Relaxed point defects in NdAsO4 (P21/c)

Each is one defect in a periodic cell, named by the atoms that it adds and removes. Nearby atoms may have rearranged, and its site needn't be the most stable one. Unless it was free, the lattice is the bulk crystal's, which may come from another functional.

Se in place of one As atom (As11Nd12O48Se, charge -1), loosely relaxed in r2SCAN:
72
Lattice="-6.6911 7.1266 0.0119 -1.789 -7.1266 -6.6937 -4.9021 -7.1266 6.7056" pbc="T T T"
O -8.312 -1.114 -5.928
As -7.383 -2.422 -5.374
O -4.231 -7.177 -5.059
Nd -2.009 -6.106 -4.686
As -5.368 -5.993 -4.643
O -6.314 -2.105 -4.109
O -4.427 -4.728 -4.016
O -6.516 -6.432 -3.471
O -6.487 0.749 -3.516
O -8.7 -0.714 -3.059
O -10.501 -2.529 -2.85
O -8.831 -5.099 -2.596
O -4.11 -2.41 -2.601
O -2.167 -5.075 -2.508
As -3.137 -1.154 -1.997
Nd -6.556 -1.086 -1.914
Nd -6.506 -8.238 -1.809
O -4.298 -7.076 -1.845
As -9.864 -1.277 -1.818
O -6.582 -3.612 -1.636
O -4.262 0.06 -1.637
O -6.635 3.606 -1.639
O -6.611 -10.704 -1.536
Nd -4.329 -4.677 -1.458
Nd -11.002 -4.484 -1.526
Nd -4.385 2.503 -1.457
As -7.785 -4.755 -1.316
As -7.767 2.398 -1.269
O -8.801 -8.659 -0.792
O -2.042 -1.614 -0.799
O -6.951 -6.088 -0.668
O -8.513 -1.459 -0.727
O -6.765 1.138 -0.736
O -10.845 -2.168 -0.475
O -8.944 -4.305 -0.151
O -8.95 -11.437 -0.102
O -2.196 -4.416 -0.043
O -4.471 4.358 0.094
O -4.409 -2.865 0.184
O -6.652 -8.439 0.787
O -4.661 -5.675 0.753
O -11.368 -5.4 0.796
O -6.371 -1.077 0.752
O -4.63 1.583 0.81
Se -5.708 -9.851 1.188
Nd -9.055 -2.438 1.389
As -5.558 -2.433 1.361
Nd -9.024 -9.587 1.48
Nd -2.293 -2.496 1.478
O -9.144 -7.112 1.627
O -6.776 -3.591 1.606
O -6.744 3.496 1.602
O -9.095 -0.038 1.706
Nd -6.861 -6.072 1.895
Nd -6.815 1.055 1.869
O -6.966 -10.703 2.018
As -3.587 -6 2.016
As -10.282 -5.903 1.996
O -11.311 -2.166 2.408
O -9.315 -4.661 2.636
O -4.518 -2.145 2.664
O -9.388 2.425 2.652
O -4.729 -6.432 3.194
O -6.925 -7.826 3.516
O -6.934 -0.779 3.453
O -7.075 -4.995 4.104
O -9.089 -2.355 4.065
As -8.077 -1.111 4.66
Nd -11.452 -1.107 4.79
O -9.203 0.113 5.011
As -6.027 -4.754 5.408
O -5.205 -6.109 5.994

Se in place of one As atom (As11Nd12O48Se, atomic moments summing to 0.8 μB), loosely relaxed in r2SCAN:
72
Lattice="-6.6911 7.1266 0.0119 -1.789 -7.1266 -6.6937 -4.9021 -7.1266 6.7056" pbc="T T T"
O -8.324 -1.142 -5.962
As -7.386 -2.428 -5.362
O -4.195 -7.166 -4.975
Nd -1.94 -6.099 -4.842
As -5.37 -5.985 -4.66
O -4.474 -4.672 -4.07
O -6.32 -2.073 -4.104
O -6.506 0.719 -3.482
O -6.496 -6.378 -3.449
O -8.718 -0.818 -3.212
O -4.017 -2.477 -2.651
O -8.89 -5.098 -2.551
O -2.179 -5.069 -2.636
O -4.129 -9.574 -2.531
As -9.847 -1.158 -1.992
As -3.127 -1.167 -2.036
Nd -6.541 -8.242 -1.874
Nd -6.573 -1.095 -1.873
O -6.677 -10.688 -1.711
O -4.305 -7.076 -1.704
O -4.314 0.003 -1.731
O -6.661 3.621 -1.733
O -6.653 -3.557 -1.615
Nd -4.386 -4.644 -1.479
Nd -4.412 2.458 -1.486
Nd -11.115 -4.67 -1.435
As -7.807 2.424 -1.361
As -7.825 -4.743 -1.288
O -2.074 -1.495 -0.759
O -8.736 -8.617 -0.738
O -6.912 -6.046 -0.68
O -8.78 -1.491 -0.731
O -6.866 1.145 -0.749
O -2.251 -4.302 -0.176
O -8.968 -4.307 -0.109
O -4.452 -2.81 0.113
O -4.482 4.317 0.112
O -11.19 -2.891 0.309
O -6.527 -1.139 0.727
O -6.456 -8.345 0.79
O -11.324 -5.714 0.754
O -4.61 -5.648 0.775
O -4.648 1.478 0.768
O -6.916 -10.866 1.312
As -5.579 -2.421 1.323
Nd -9.036 -9.635 1.444
Se -5.599 -9.628 1.54
Nd -8.96 -2.463 1.491
Nd -2.315 -2.482 1.451
O -6.723 -3.624 1.665
O -9.032 0.011 1.724
O -6.763 3.514 1.65
O -9.057 -7.157 1.755
Nd -6.782 -6.078 1.898
Nd -6.831 1.08 1.905
As -10.261 -5.995 2.036
As -3.533 -5.955 2.042
O -11.013 -1.687 2.526
O -9.424 -4.645 2.636
O -4.501 -2.037 2.565
O -9.295 2.482 2.612
O -4.651 -6.252 3.292
O -6.86 -7.916 3.488
O -6.879 -0.786 3.479
O -7.116 -5.145 4.103
O -8.895 -2.498 4.095
As -8.012 -1.176 4.682
Nd -11.445 -1.043 4.846
O -9.188 0.008 4.988
As -6.057 -4.73 5.356
O -5.135 -6.016 5.987
O -7.236 -4.318 6.508

Se in place of one As atom (As23Nd24O96Se, charge +1), loosely relaxed in r2SCAN:
144
Lattice="-8.4801 7.1266 -6.6818 -8.4801 -7.1266 -6.6818 -3.1131 0 13.3993" pbc="T T T"
O -14.95 0.77 -10.15
O -12.521 -2.448 -9.288
As -11.592 -1.158 -8.688
Nd -15.017 -1.074 -8.553
O -12.756 0.03 -8.361
Nd -12.858 2.484 -8.138
O -10.508 -1.522 -7.437
O -15.339 1.131 -7.405
O -10.7 -4.321 -6.775
O -10.72 2.795 -6.792
O -12.93 -2.792 -6.543
O -8.285 6.012 -5.958
O -14.993 -1.109 -5.949
O -8.203 -1.107 -5.943
O -13.106 1.517 -5.901
Se -7.336 -2.393 -5.364
As -7.358 4.72 -5.355
As -14.074 -2.4 -5.345
Nd -10.87 -2.48 -5.198
Nd -10.79 4.642 -5.212
O -8.481 -3.539 -5.039
O -17.566 -0.028 -4.971
O -10.865 -0.039 -4.977
O -8.531 3.544 -5.018
Nd -8.617 -6.094 -4.798
Nd -15.312 1.085 -4.792
Nd -8.637 1.136 -4.76
As -12.033 1.151 -4.649
O -11.1 -4.679 -4.054
O -6.316 -2.09 -4.11
O -13.001 -2.046 -4.086
O -6.286 5.08 -4.101
O -11.093 2.436 -4.05
O -6.489 0.728 -3.457
O -13.168 0.762 -3.446
O -15.377 -0.764 -3.2
O -8.673 -0.765 -3.214
O -8.677 6.359 -3.21
O -8.857 -5.056 -2.591
O -10.742 -2.451 -2.62
O -4.074 -2.431 -2.632
O -15.562 2.045 -2.557
O -10.741 4.674 -2.609
O -8.864 2.059 -2.545
As -16.506 -1.163 -1.994
As -9.817 -1.158 -2.017
As -3.135 -1.149 -2.019
As -9.812 5.962 -2.005
Nd -13.244 -1.079 -1.848
Nd -6.554 -1.053 -1.803
O -17.673 0.023 -1.664
O -10.98 0.031 -1.691
O -4.291 0.042 -1.68
O -13.323 -3.537 -1.62
O -6.633 -3.511 -1.647
O -13.326 3.598 -1.622
O -6.626 3.601 -1.624
Nd -11.07 -4.65 -1.452
Nd -11.074 2.483 -1.447
Nd -4.373 2.49 -1.45
As -7.792 -4.707 -1.324
As -14.496 2.415 -1.298
As -7.796 2.423 -1.287
O -8.753 -1.509 -0.75
O -2.059 -1.518 -0.77
O -8.735 5.608 -0.754
O -15.435 -1.521 -0.739
O -13.576 1.121 -0.692
O -6.872 1.126 -0.691
O -8.932 -4.325 -0.121
O -15.64 2.83 -0.107
O -8.936 2.806 -0.091
O -11.134 -2.803 0.131
O -4.448 -2.794 0.127
O -11.124 4.338 0.137
O -13.194 -1.117 0.744
O -6.506 -1.109 0.742
O -11.329 -5.615 0.787
O -11.319 1.518 0.78
O -4.628 1.523 0.784
O -18.023 1.563 0.804
As -12.27 -2.416 1.331
As -5.578 -2.406 1.337
As -12.25 4.718 1.345
Nd -15.684 -2.48 1.497
Nd -8.998 -2.483 1.477
Nd -8.99 4.654 1.49
O -13.435 -3.597 1.671
O -6.745 -3.59 1.661
O -15.781 -0.017 1.71
O -9.082 -0.03 1.72
O -2.394 -0.037 1.706
O -13.404 3.517 1.678
O -6.749 3.536 1.665
Nd -13.517 1.072 1.906
Nd -6.831 1.087 1.91
As -10.254 -5.972 2.039
As -16.936 1.177 2.044
As -10.245 1.164 2.034
As -3.555 1.155 2.034
O -9.325 -4.679 2.638
O -11.196 -2.06 2.588
O -4.504 -2.049 2.59
O -16.002 2.466 2.642
O -9.32 2.452 2.644
O -11.189 5.082 2.604
O -11.383 0.765 3.234
O -4.685 0.765 3.242
O -11.381 -6.363 3.251
O -13.583 -0.767 3.495
O -6.893 -0.769 3.487
O -8.964 -2.454 4.109
O -13.774 2.044 4.146
O -7.081 2.043 4.139
O -8.956 4.673 4.091
O -13.763 -5.064 4.154
As -8.028 -1.157 4.688
Nd -11.446 -1.08 4.772
Nd -4.75 -1.08 4.825
Nd -11.448 6.037 4.837
O -9.198 0.026 5.019
O -2.493 0.027 5.001
O -11.513 -3.528 5.107
O -11.535 3.579 5.081
Nd -9.28 -4.688 5.209
Nd -9.28 2.48 5.253
As -12.69 -4.714 5.41
As -12.701 2.391 5.405
As -6.007 2.403 5.394
O -6.963 -1.513 5.95
O -11.769 -6.015 6.001
O -11.782 1.09 6.007
O -5.084 1.106 5.991
O -7.142 2.794 6.599
O -9.342 4.324 6.841
O -9.356 -2.781 6.857
O -4.737 -1.136 7.441
O -9.549 1.525 7.501
Nd -7.074 -2.473 8.184
O -7.312 -0.043 8.413
Nd -5.045 1.09 8.592
As -8.469 1.151 8.747
O -7.535 2.436 9.352
O -5.118 -0.767 10.168

Se in place of one As atom (As11Nd12O48Se, charge +1), loosely relaxed in HSE06:
72
Lattice="-6.6911 7.1266 0.0119 -1.789 -7.1266 -6.6937 -4.9021 -7.1266 6.7056" pbc="T T T"
O -8.286 -1.117 -5.965
As -7.414 -2.438 -5.367
O -4.172 -7.17 -4.979
Nd -1.894 -6.12 -4.803
As -5.342 -5.988 -4.683
O -4.454 -4.679 -4.074
O -6.353 -2.088 -4.104
O -6.499 -6.399 -3.51
O -6.478 0.715 -3.509
O -8.689 -0.743 -3.191
O -4.047 -9.587 -2.61
O -8.857 -5.081 -2.584
O -2.148 -5.04 -2.624
O -4.039 -2.45 -2.649
As -9.842 -1.149 -2.014
As -3.148 -1.146 -2.037
Nd -6.596 -8.187 -1.95
Nd -6.589 -1.071 -1.888
O -4.322 -7.093 -1.723
O -4.314 0.036 -1.728
O -6.601 -10.648 -1.586
O -6.614 -3.56 -1.609
O -6.621 3.608 -1.625
Nd -11.032 -4.669 -1.489
Nd -4.342 -4.629 -1.473
Nd -4.359 2.493 -1.457
As -7.8 -4.727 -1.316
As -7.792 2.422 -1.33
O -8.761 -8.664 -0.765
O -8.782 -1.499 -0.753
O -2.089 -1.507 -0.774
O -6.96 -6.06 -0.695
O -6.904 1.109 -0.734
O -8.962 -4.264 -0.164
O -2.26 -4.308 -0.169
O -8.929 -11.423 -0.1
O -4.442 -2.82 0.126
O -11.148 -2.813 0.185
O -4.466 4.293 0.151
O -6.386 -8.241 0.747
O -6.523 -1.142 0.729
O -11.315 -5.581 0.782
O -4.644 -5.614 0.771
O -4.62 1.497 0.755
Se -5.561 -9.541 1.323
As -5.581 -2.426 1.308
Nd -2.352 -2.513 1.446
Nd -9.139 -9.624 1.481
Nd -8.895 -2.489 1.463
O -6.715 -10.667 1.622
O -6.747 -3.606 1.643
O -6.795 3.515 1.626
O -9.075 -7.166 1.699
O -9.092 -0.051 1.708
Nd -6.819 -6.015 1.941
Nd -6.813 1.06 1.883
As -10.238 -5.978 2.021
As -3.568 -5.997 2.012
O -9.322 -4.683 2.62
O -11.25 -2.126 2.595
O -4.527 -2.067 2.57
O -9.372 2.434 2.638
O -4.704 -6.448 3.19
O -6.891 -7.854 3.501
O -6.92 -0.75 3.486
O -7.057 -5.03 4.139
O -8.967 -2.442 4.069
As -8.05 -1.156 4.685
Nd -11.499 -1.04 4.885
O -9.208 0.027 5.024
As -5.999 -4.69 5.405
O -5.114 -6.011 5.99

Se in place of one As atom (As11Nd12O48Se, atomic moments summing to 0.8 μB), loosely relaxed in HSE06:
72
Lattice="-6.6911 7.1266 0.0119 -1.789 -7.1266 -6.6937 -4.9021 -7.1266 6.7056" pbc="T T T"
O -8.303 -1.14 -5.96
As -7.403 -2.443 -5.362
O -4.18 -7.168 -4.968
Nd -1.911 -6.112 -4.843
As -5.363 -5.998 -4.664
O -4.503 -4.671 -4.072
O -6.339 -2.086 -4.105
O -6.502 -6.412 -3.478
O -6.51 0.689 -3.51
O -8.719 -0.783 -3.185
O -3.992 -2.482 -2.654
O -8.873 -5.087 -2.551
O -2.159 -5.057 -2.646
O -4.103 -9.576 -2.525
As -3.134 -1.159 -2.041
As -9.862 -1.139 -1.987
Nd -6.569 -8.226 -1.883
Nd -6.609 -1.073 -1.884
O -6.654 -10.68 -1.691
O -4.326 -7.068 -1.714
O -4.326 0.003 -1.749
O -6.646 3.625 -1.717
O -6.635 -3.553 -1.605
Nd -4.352 -4.628 -1.477
Nd -4.385 2.475 -1.484
Nd -11.085 -4.655 -1.424
As -7.796 2.434 -1.366
As -7.812 -4.729 -1.289
O -2.091 -1.484 -0.759
O -6.894 1.139 -0.75
O -8.751 -8.608 -0.73
O -6.938 -6.047 -0.677
O -8.799 -1.477 -0.725
O -2.257 -4.271 -0.208
O -8.971 -4.275 -0.136
O -4.448 -2.842 0.139
O -4.475 4.286 0.143
O -11.188 -2.93 0.34
O -6.506 -1.138 0.725
O -6.428 -8.341 0.794
O -11.305 -5.724 0.751
O -4.596 -5.655 0.773
O -4.633 1.465 0.762
O -6.925 -10.863 1.311
As -5.592 -2.434 1.322
Nd -9.057 -9.658 1.436
Nd -2.344 -2.5 1.437
Se -5.607 -9.632 1.531
Nd -8.999 -2.476 1.485
O -6.744 -3.625 1.65
O -6.783 3.506 1.638
O -9.017 0.013 1.74
O -9.042 -7.159 1.767
Nd -6.747 -6.095 1.907
Nd -6.805 1.061 1.912
As -10.249 -6.005 2.035
As -3.527 -5.965 2.042
O -11.03 -1.718 2.535
O -9.448 -4.643 2.637
O -4.518 -2.053 2.565
O -9.327 2.489 2.614
O -4.658 -6.283 3.268
O -6.852 -7.885 3.51
O -6.874 -0.756 3.51
O -7.09 -5.127 4.103
O -8.865 -2.501 4.095
As -8.021 -1.164 4.689
Nd -11.472 -1.02 4.842
O -9.205 0.008 4.981
As -6.035 -4.717 5.36
O -5.155 -6.023 5.99
O -7.237 -4.292 6.48

Se in place of one As atom (As11Nd12O48Se, charge -1), loosely relaxed in HSE06:
72
Lattice="-6.6911 7.1266 0.0119 -1.789 -7.1266 -6.6937 -4.9021 -7.1266 6.7056" pbc="T T T"
O -8.296 -1.119 -5.912
As -7.395 -2.442 -5.368
O -4.203 -7.179 -5.023
Nd -1.985 -6.129 -4.663
As -5.351 -6.003 -4.638
O -6.333 -2.118 -4.102
O -4.445 -4.726 -3.999
O -6.507 -6.462 -3.489
O -6.496 0.727 -3.536
O -8.7 -0.685 -3.027
O -10.462 -2.526 -2.871
O -8.806 -5.091 -2.601
O -4.088 -2.405 -2.599
O -2.154 -5.056 -2.514
As -3.145 -1.135 -1.995
Nd -6.577 -1.066 -1.92
Nd -6.55 -8.222 -1.818
O -4.312 -7.097 -1.818
As -9.872 -1.285 -1.81
O -4.27 0.077 -1.657
O -6.562 -3.625 -1.619
O -6.624 3.618 -1.624
O -6.601 -10.709 -1.543
Nd -10.969 -4.454 -1.55
Nd -4.354 2.522 -1.453
Nd -4.302 -4.666 -1.449
As -7.772 -4.756 -1.314
As -7.763 2.418 -1.267
O -8.823 -8.649 -0.784
O -2.058 -1.583 -0.788
O -6.971 -6.099 -0.659
O -8.512 -1.455 -0.732
O -6.794 1.143 -0.728
O -10.808 -2.201 -0.501
O -8.938 -4.285 -0.173
O -8.95 -11.411 -0.124
O -2.209 -4.373 -0.07
O -4.467 4.322 0.124
O -4.406 -2.896 0.213
O -4.65 -5.687 0.748
O -6.643 -8.444 0.772
O -11.35 -5.413 0.786
O -6.339 -1.074 0.755
O -4.605 1.565 0.808
Se -5.733 -9.851 1.173
Nd -9.094 -2.439 1.352
As -5.564 -2.444 1.367
Nd -9.054 -9.587 1.474
Nd -2.317 -2.513 1.482
O -6.787 -3.587 1.602
O -6.758 3.483 1.596
O -9.13 -7.108 1.657
O -9.08 -0.038 1.708
Nd -6.84 -6.085 1.904
Nd -6.767 1.028 1.88
O -6.992 -10.684 1.982
As -3.58 -6.012 2.011
As -10.278 -5.906 1.998
O -11.336 -2.189 2.381
O -9.346 -4.648 2.642
O -4.534 -2.149 2.674
O -9.421 2.427 2.657
O -4.733 -6.476 3.162
O -6.918 -7.804 3.534
O -6.929 -0.746 3.483
O -7.062 -4.992 4.099
O -9.077 -2.356 4.064
As -8.089 -1.103 4.662
Nd -11.483 -1.086 4.797
O -9.223 0.109 4.997
As -6.02 -4.748 5.404
O -5.232 -6.114 5.989
